Relaxed structures: Cmcm TiSi2(010) on Pbca ZnSb(100)

5 cells of TiSi2(010) on 1 of ZnSb(100), with [201] along [010]; the film is strained by +1.9% and −2.6% in the plane and +0.4% along its normal. The learned potential PET-MAD placed the film on the substrate, for up to three pairs of terminations. DFT then relaxed up to 6 Å on each side of the interface, with the rest of the substrate held and the rest of the film rigid, and the same atoms of each slab alone.

The interface (32 Sb, 40 Si, 20 Ti and 32 Zn atoms), relaxed in r2SCAN+rVV10:
124
Lattice="7.6915 0 0 0 8.0971 0 0 0 50.4" pbc="T T F"
Sb 4.516 4.879 6.748
Sb 7.013 0.849 6.756
Zn 0.891 2.4 8.074
Zn 2.954 6.443 8.068
Zn 5.024 1.188 8.414
Zn 6.511 5.238 8.404
Sb 3.299 3.208 8.71
Sb 0.543 7.261 8.705
Sb 7.036 3.211 10.142
Sb 4.499 7.255 10.143
Zn 0.803 1.007 10.804
Zn 3.041 5.053 10.806
Zn 4.645 3.007 11.26
Zn 6.894 7.056 11.256
Sb 3.206 0.886 11.915
Sb 0.639 4.934 11.915
Sb 7.052 0.886 13.25
Sb 4.485 4.934 13.25
Zn 0.808 3.025 13.89
Zn 3.038 7.073 13.89
Zn 4.654 1.024 14.372
Zn 6.884 5.072 14.372
Sb 3.206 3.163 15.012
Sb 0.639 7.211 15.012
Sb 7.052 3.163 16.347
Sb 4.485 7.211 16.347
Zn 0.808 1.024 16.987
Zn 3.038 5.072 16.987
Zn 4.654 3.025 17.469
Zn 6.884 7.073 17.469
Sb 3.206 0.886 18.109
Sb 0.639 4.934 18.109
Sb 7.052 0.886 19.444
Sb 4.485 4.934 19.444
Zn 0.808 3.025 20.084
Zn 3.038 7.073 20.084
Zn 4.654 1.024 20.566
Zn 6.884 5.072 20.566
Sb 3.206 3.163 21.206
Sb 0.639 7.211 21.206
Sb 7.052 3.163 22.541
Sb 4.485 7.211 22.541
Zn 0.808 1.024 23.181
Zn 3.038 5.072 23.181
Zn 4.654 3.025 23.663
Zn 6.884 7.073 23.663
Sb 3.206 0.886 24.303
Sb 0.639 4.934 24.303
Sb 7.088 0.872 25.615
Sb 4.505 4.956 25.63
Zn 0.777 3.05 26.251
Zn 3.04 7.071 26.269
Zn 4.665 1.067 26.696
Zn 6.905 5.173 26.752
Sb 3.216 3.195 27.378
Sb 0.701 7.27 27.44
Sb 7.059 3.131 28.627
Sb 4.684 7.194 28.698
Zn 0.584 0.967 29.512
Zn 3.21 5.234 29.595
Zn 4.636 3.199 29.673
Sb 0.67 5.098 30.095
Sb 3.245 1.01 30.341
Zn 6.706 7.433 30.452
Si 4.721 4.746 31.696
Ti 0.9 0.689 32.294
Ti 5.424 2.319 32.258
Ti 2.379 3.992 32.257
Ti 3.971 7.16 32.274
Ti 7.004 5.545 32.429
Si 0.073 3.11 32.78
Si 1.675 6.391 32.89
Si 6.243 7.992 32.857
Si 3.151 1.575 33.016
Si 4.017 3.401 34.164
Si 5.403 6.277 34.27
Si 7.026 1.526 34.401
Si 0.861 4.742 34.388
Si 2.385 8.015 34.461
Ti 4.704 0.734 35.055
Ti 1.647 2.375 35.073
Ti 6.271 3.937 35.092
Ti 3.132 5.624 35.113
Ti 0.072 7.183 35.06
Si 0.859 0.726 37.033
Si 5.477 2.357 37.023
Si 2.407 3.971 37.036
Si 7.011 5.587 37.035
Si 3.938 7.216 37.038
Si 3.174 1.553 37.057
Si 0.098 3.155 37.065
Si 4.704 4.784 37.058
Si 1.627 6.399 37.072
Si 6.24 8.016 37.053
Ti 7.014 1.542 39.043
Ti 3.938 3.162 39.043
Ti 0.861 4.781 39.043
Ti 5.476 6.4 39.043
Ti 2.399 8.02 39.043
Si 4.706 0.733 39.674
Si 1.63 2.352 39.674
Si 6.245 3.971 39.674
Si 3.168 5.591 39.674
Si 0.091 7.21 39.674
Si 0.86 0.732 41.271
Si 5.474 2.352 41.271
Si 2.398 3.971 41.271
Si 7.013 5.59 41.271
Si 3.936 7.21 41.271
Ti 3.169 1.541 41.792
Ti 0.092 3.16 41.792
Ti 4.707 4.78 41.792
Ti 1.631 6.399 41.792
Ti 6.246 8.019 41.792
Si 4.708 0.733 43.826
Si 7.021 1.541 43.805
Si 1.631 2.352 43.826
Si 3.945 3.16 43.805
Si 6.246 3.972 43.826
Si 0.868 4.78 43.805
Si 3.17 5.591 43.826
Si 5.483 6.399 43.805
Si 0.093 7.211 43.826
Si 2.406 8.019 43.805

The strained slab of Cmcm TiSi2(010) alone (40 Si and 20 Ti atoms), relaxed in r2SCAN+rVV10:
60
Lattice="7.6915 0 0 0 8.0971 0 0 0 25.6" pbc="T T F"
Ti 0.926 0.741 7.108
Ti 5.545 2.371 7.099
Ti 2.465 3.99 7.102
Ti 7.078 5.587 7.102
Ti 3.998 7.208 7.099
Si 4.771 4.789 7.168
Si 3.235 1.552 7.341
Si 0.159 3.169 7.318
Si 1.693 6.408 7.329
Si 6.309 8.026 7.341
Si 7.084 1.553 9.036
Si 4.016 3.199 9.005
Si 0.925 4.787 9.037
Si 5.528 6.379 9.005
Si 2.461 8.027 9.038
Ti 4.772 0.741 9.716
Ti 1.703 2.362 9.722
Ti 6.317 3.975 9.728
Ti 3.226 5.603 9.728
Ti 0.15 7.215 9.721
Si 0.927 0.74 11.685
Si 3.235 1.552 11.709
Si 5.542 2.36 11.685
Si 0.159 3.169 11.712
Si 2.466 3.98 11.687
Si 4.772 4.79 11.71
Si 7.079 5.599 11.687
Si 1.694 6.409 11.712
Si 4.003 7.219 11.685
Si 6.31 8.027 11.709
Ti 7.08 1.55 13.687
Ti 4.003 3.17 13.687
Ti 0.926 4.789 13.687
Ti 5.541 6.409 13.687
Ti 2.465 8.028 13.687
Si 4.772 0.741 14.318
Si 1.695 2.36 14.318
Si 6.31 3.98 14.318
Si 3.233 5.599 14.318
Si 0.157 7.218 14.318
Si 0.925 0.74 15.915
Si 5.54 2.36 15.915
Si 2.463 3.979 15.915
Si 7.078 5.599 15.915
Si 4.001 7.218 15.915
Ti 3.234 1.549 16.436
Ti 0.158 3.169 16.436
Ti 4.772 4.788 16.436
Ti 1.696 6.408 16.436
Ti 6.311 8.027 16.436
Si 7.087 1.549 18.45
Si 4.01 3.169 18.45
Si 0.933 4.788 18.45
Si 5.548 6.407 18.45
Si 2.472 8.027 18.45
Si 4.773 0.741 18.471
Si 1.696 2.361 18.471
Si 6.311 3.98 18.471
Si 3.235 5.599 18.471
Si 0.158 7.219 18.471

The interface (32 Sb, 40 Si, 20 Ti and 32 Zn atoms), relaxed in r2SCAN+rVV10:
124
Lattice="7.6915 0 0 0 8.0971 0 0 0 50.4" pbc="T T F"
Sb 7.013 0.849 6.604
Sb 4.516 4.879 6.596
Zn 0.891 2.4 7.923
Zn 2.954 6.443 7.916
Zn 5.024 1.188 8.263
Zn 6.511 5.238 8.252
Sb 3.299 3.208 8.559
Sb 0.543 7.261 8.553
Sb 7.036 3.211 9.991
Sb 4.499 7.255 9.991
Zn 0.803 1.007 10.653
Zn 3.041 5.053 10.654
Zn 4.645 3.007 11.108
Zn 6.894 7.056 11.105
Sb 3.206 0.886 11.764
Sb 0.639 4.934 11.764
Sb 7.052 0.886 13.099
Sb 4.485 4.934 13.099
Zn 0.808 3.025 13.739
Zn 3.038 7.073 13.739
Zn 4.654 1.024 14.221
Zn 6.884 5.072 14.221
Sb 3.206 3.163 14.861
Sb 0.639 7.211 14.861
Sb 7.052 3.163 16.196
Sb 4.485 7.211 16.196
Zn 0.808 1.024 16.836
Zn 3.038 5.072 16.836
Zn 4.654 3.025 17.318
Zn 6.884 7.073 17.318
Sb 3.206 0.886 17.958
Sb 0.639 4.934 17.958
Sb 7.052 0.886 19.293
Sb 4.485 4.934 19.293
Zn 0.808 3.025 19.933
Zn 3.038 7.073 19.933
Zn 4.654 1.024 20.415
Zn 6.884 5.072 20.415
Sb 3.206 3.163 21.055
Sb 0.639 7.211 21.055
Sb 7.052 3.163 22.39
Sb 4.485 7.211 22.39
Zn 0.808 1.024 23.03
Zn 3.038 5.072 23.03
Zn 4.654 3.025 23.512
Zn 6.884 7.073 23.512
Sb 3.206 0.886 24.152
Sb 0.639 4.934 24.152
Sb 7.129 0.942 25.454
Sb 4.452 4.904 25.506
Zn 2.933 7.053 26.034
Zn 0.875 3.081 26.183
Zn 4.708 1.204 26.464
Zn 6.847 5.116 26.597
Sb 0.593 7.229 27.251
Sb 3.267 3.199 27.41
Sb 4.576 7.248 28.234
Sb 7.113 3.174 28.593
Zn 0.145 0.754 29.414
Zn 3.524 5.189 29.49
Zn 4.84 3.132 29.918
Sb 2.817 0.6 29.957
Sb 0.94 5.226 30.01
Zn 6.268 6.891 30.149
Si 5.137 5.183 31.564
Si 6.774 0.511 31.703
Si 3.695 2.064 31.852
Si 2.102 6.949 32.016
Si 0.536 3.636 32.101
Ti 2.852 4.5 32.461
Ti 7.434 6.1 32.508
Ti 4.422 7.722 32.548
Ti 1.325 1.25 32.579
Ti 5.951 2.828 32.578
Si 2.876 0.425 34.505
Si 5.174 1.23 34.494
Si 7.475 2.046 34.532
Si 2.103 2.857 34.49
Si 4.398 3.668 34.492
Si 6.706 4.479 34.48
Si 1.324 5.291 34.482
Si 3.638 6.097 34.467
Si 5.938 6.902 34.496
Si 0.553 7.728 34.479
Ti 6.711 0.425 36.525
Ti 3.638 2.055 36.52
Ti 0.562 3.679 36.505
Ti 5.169 5.289 36.512
Ti 2.095 6.906 36.505
Si 1.327 1.241 37.091
Si 5.942 2.86 37.091
Si 2.865 4.48 37.091
Si 7.48 6.099 37.091
Si 4.403 7.718 37.091
Si 5.173 1.24 38.656
Si 2.097 2.859 38.656
Si 6.712 4.479 38.656
Si 3.635 6.098 38.656
Si 0.559 7.718 38.656
Ti 2.867 0.43 39.243
Ti 7.482 2.05 39.243
Ti 4.406 3.669 39.243
Ti 1.329 5.289 39.243
Ti 5.944 6.908 39.243
Si 6.717 0.432 41.233
Si 3.641 2.051 41.233
Si 0.564 3.67 41.233
Si 5.179 5.29 41.233
Si 2.102 6.909 41.233
Si 1.332 1.242 41.267
Si 5.947 2.862 41.267
Si 2.871 4.481 41.267
Si 7.486 6.101 41.267
Si 4.409 7.72 41.267
Ti 5.176 1.237 43.214
Ti 2.099 2.857 43.214
Ti 6.714 4.476 43.214
Ti 3.637 6.095 43.214
Ti 0.561 7.715 43.214
Si 2.869 0.427 43.823
Si 7.483 2.046 43.823
Si 4.407 3.666 43.823
Si 1.33 5.285 43.823
Si 5.945 6.905 43.823

The strained slab of Cmcm TiSi2(010) alone (40 Si and 20 Ti atoms), relaxed in r2SCAN+rVV10:
60
Lattice="7.6915 0 0 0 8.0971 0 0 0 25.6" pbc="T T F"
Si 6.71 0.45 6.974
Si 3.633 2.07 6.974
Si 0.556 3.689 6.974
Si 5.171 5.309 6.974
Si 2.095 6.928 6.974
Ti 1.326 1.26 7.463
Ti 5.941 2.88 7.463
Ti 2.864 4.499 7.463
Ti 7.479 6.119 7.463
Ti 4.402 7.738 7.463
Si 2.864 0.451 9.443
Si 5.171 1.26 9.417
Si 7.479 2.07 9.443
Si 2.095 2.88 9.417
Si 4.402 3.689 9.443
Si 6.71 4.499 9.417
Si 1.325 5.309 9.443
Si 3.633 6.119 9.417
Si 5.941 6.928 9.443
Si 0.556 7.738 9.417
Ti 6.709 0.451 11.428
Ti 3.633 2.07 11.428
Ti 0.556 3.689 11.428
Ti 5.171 5.309 11.428
Ti 2.095 6.928 11.428
Si 1.325 1.261 12.022
Si 5.94 2.88 12.022
Si 2.863 4.499 12.022
Si 7.478 6.119 12.022
Si 4.402 7.738 12.022
Si 5.172 1.259 13.587
Si 2.095 2.879 13.587
Si 6.71 4.498 13.587
Si 3.633 6.118 13.587
Si 0.557 7.737 13.587
Ti 2.866 0.45 14.174
Ti 7.481 2.069 14.174
Ti 4.404 3.689 14.174
Ti 1.327 5.308 14.174
Ti 5.942 6.928 14.174
Si 6.715 0.451 16.164
Si 1.331 1.262 16.198
Si 3.639 2.071 16.164
Si 5.946 2.881 16.198
Si 0.562 3.69 16.164
Si 2.869 4.501 16.198
Si 5.177 5.309 16.164
Si 7.484 6.12 16.198
Si 2.1 6.929 16.164
Si 4.407 7.74 16.198
Ti 5.174 1.257 18.145
Ti 2.097 2.876 18.145
Ti 6.712 4.496 18.145
Ti 3.636 6.115 18.145
Ti 0.559 7.734 18.145
Si 2.867 0.447 18.754
Si 7.482 2.066 18.754
Si 4.405 3.685 18.754
Si 1.328 5.305 18.754
Si 5.943 6.924 18.754

The interface (32 Sb, 40 Si, 20 Ti and 32 Zn atoms), relaxed in r2SCAN+rVV10:
124
Lattice="7.6915 0 0 0 8.0971 0 0 0 50.4" pbc="T T F"
Sb 4.516 4.879 6.747
Sb 7.013 0.849 6.755
Zn 0.891 2.4 8.073
Zn 2.954 6.443 8.067
Zn 5.024 1.188 8.414
Zn 6.511 5.238 8.403
Sb 3.299 3.208 8.709
Sb 0.543 7.261 8.704
Sb 7.036 3.211 10.141
Sb 4.499 7.255 10.142
Zn 0.803 1.007 10.803
Zn 3.041 5.053 10.805
Zn 4.645 3.007 11.259
Zn 6.894 7.056 11.255
Sb 3.206 0.886 11.915
Sb 0.639 4.934 11.915
Sb 7.052 0.886 13.249
Sb 4.485 4.934 13.249
Zn 0.808 3.025 13.889
Zn 3.038 7.073 13.889
Zn 4.654 1.024 14.371
Zn 6.884 5.072 14.371
Sb 3.206 3.163 15.012
Sb 0.639 7.211 15.012
Sb 7.052 3.163 16.346
Sb 4.485 7.211 16.346
Zn 0.808 1.024 16.986
Zn 3.038 5.072 16.986
Zn 4.654 3.025 17.468
Zn 6.884 7.073 17.468
Sb 3.206 0.886 18.109
Sb 0.639 4.934 18.109
Sb 7.052 0.886 19.443
Sb 4.485 4.934 19.443
Zn 0.808 3.025 20.084
Zn 3.038 7.073 20.084
Zn 4.654 1.024 20.565
Zn 6.884 5.072 20.565
Sb 3.206 3.163 21.206
Sb 0.639 7.211 21.206
Sb 7.052 3.163 22.54
Sb 4.485 7.211 22.54
Zn 0.808 1.024 23.181
Zn 3.038 5.072 23.181
Zn 4.654 3.025 23.662
Zn 6.884 7.073 23.662
Sb 3.206 0.886 24.303
Sb 0.639 4.934 24.303
Sb 7.088 0.85 25.626
Sb 4.424 4.989 25.583
Zn 0.838 2.998 26.218
Zn 3.005 7.11 26.333
Zn 4.693 1.054 26.716
Zn 6.808 5.043 26.68
Sb 3.208 3.165 27.363
Sb 0.58 7.128 27.422
Sb 6.824 3.049 28.63
Sb 4.48 7.296 28.775
Zn 3.446 4.926 29.386
Zn 0.148 0.7 29.518
Sb 2.784 1.214 29.882
Sb 0.857 4.878 29.948
Zn 6.483 6.78 30.524
Zn 5.184 3.531 30.618
Si 7.455 0.35 32.189
Si 1.253 3.535 32.276
Si 3.565 4.432 32.282
Si 2.069 1.109 32.401
Si 4.411 1.889 32.379
Si 6.713 2.713 32.442
Si 2.855 6.771 32.367
Si 5.925 5.189 32.452
Si 0.547 5.983 32.488
Si 5.085 7.607 32.463
Ti 2.873 2.742 34.326
Ti 5.954 1.097 34.385
Ti 7.483 4.364 34.403
Ti 4.403 5.943 34.406
Ti 1.331 7.605 34.367
Si 3.647 0.292 35.01
Si 0.564 1.937 34.984
Si 5.175 3.528 34.982
Si 2.098 5.169 34.987
Si 6.718 6.77 34.995
Si 7.487 0.301 36.559
Si 4.405 1.921 36.581
Si 1.337 3.539 36.574
Si 5.942 5.152 36.575
Si 2.869 6.773 36.582
Ti 2.099 1.109 37.144
Ti 6.714 2.728 37.144
Ti 3.637 4.348 37.144
Ti 0.561 5.967 37.144
Ti 5.176 7.586 37.144
Si 3.638 0.298 39.137
Si 5.946 1.109 39.124
Si 0.561 1.918 39.137
Si 2.869 2.728 39.124
Si 5.176 3.537 39.137
Si 7.484 4.347 39.124
Si 2.1 5.156 39.137
Si 4.407 5.967 39.124
Si 6.715 6.776 39.137
Si 1.331 7.586 39.124
Ti 7.482 0.295 41.089
Ti 4.405 1.914 41.089
Ti 1.329 3.534 41.089
Ti 5.944 5.153 41.089
Ti 2.867 6.773 41.089
Si 2.097 1.106 41.774
Si 6.712 2.725 41.774
Si 3.636 4.345 41.774
Si 0.559 5.964 41.774
Si 5.174 7.583 41.774
Si 5.942 1.106 43.486
Si 2.866 2.725 43.486
Si 7.481 4.345 43.486
Si 4.404 5.964 43.486
Si 1.327 7.583 43.486
Ti 3.635 0.295 43.703
Ti 0.559 1.914 43.703
Ti 5.174 3.533 43.703
Ti 2.097 5.153 43.703
Ti 6.712 6.772 43.703

The strained slab of Cmcm TiSi2(010) alone (40 Si and 20 Ti atoms), relaxed in r2SCAN+rVV10:
60
Lattice="7.6915 0 0 0 8.0971 0 0 0 25.6" pbc="T T F"
Si 7.457 0.27 7.044
Si 4.381 1.889 7.044
Si 1.304 3.509 7.045
Si 5.919 5.128 7.044
Si 2.842 6.747 7.045
Si 2.074 1.08 7.108
Si 6.688 2.7 7.108
Si 3.612 4.319 7.108
Si 0.535 5.939 7.108
Si 5.15 7.558 7.107
Ti 5.919 1.08 9.167
Ti 2.843 2.7 9.167
Ti 7.457 4.319 9.167
Ti 4.381 5.938 9.167
Ti 1.304 7.558 9.168
Si 3.612 0.27 9.674
Si 0.535 1.89 9.674
Si 5.15 3.509 9.673
Si 2.073 5.129 9.674
Si 6.688 6.748 9.673
Si 7.457 0.27 11.276
Si 4.381 1.89 11.276
Si 1.304 3.509 11.276
Si 5.919 5.129 11.276
Si 2.842 6.748 11.276
Ti 2.073 1.08 11.911
Ti 6.688 2.7 11.911
Ti 3.612 4.319 11.911
Ti 0.535 5.939 11.911
Ti 5.15 7.558 11.911
Si 3.612 0.27 13.904
Si 5.92 1.08 13.892
Si 0.536 1.889 13.904
Si 2.843 2.699 13.892
Si 5.15 3.509 13.904
Si 7.458 4.319 13.892
Si 2.074 5.128 13.904
Si 4.382 5.938 13.892
Si 6.689 6.747 13.904
Si 1.305 7.558 13.892
Ti 7.456 0.266 15.856
Ti 4.38 1.886 15.856
Ti 1.303 3.505 15.856
Ti 5.918 5.125 15.856
Ti 2.841 6.744 15.856
Si 2.071 1.077 16.541
Si 6.686 2.697 16.541
Si 3.61 4.316 16.541
Si 0.533 5.936 16.541
Si 5.148 7.555 16.541
Si 5.917 1.077 18.253
Si 2.84 2.697 18.253
Si 7.455 4.316 18.253
Si 4.378 5.936 18.253
Si 1.302 7.555 18.253
Ti 3.61 0.266 18.47
Ti 0.533 1.885 18.47
Ti 5.148 3.505 18.47
Ti 2.071 5.124 18.47
Ti 6.686 6.744 18.47
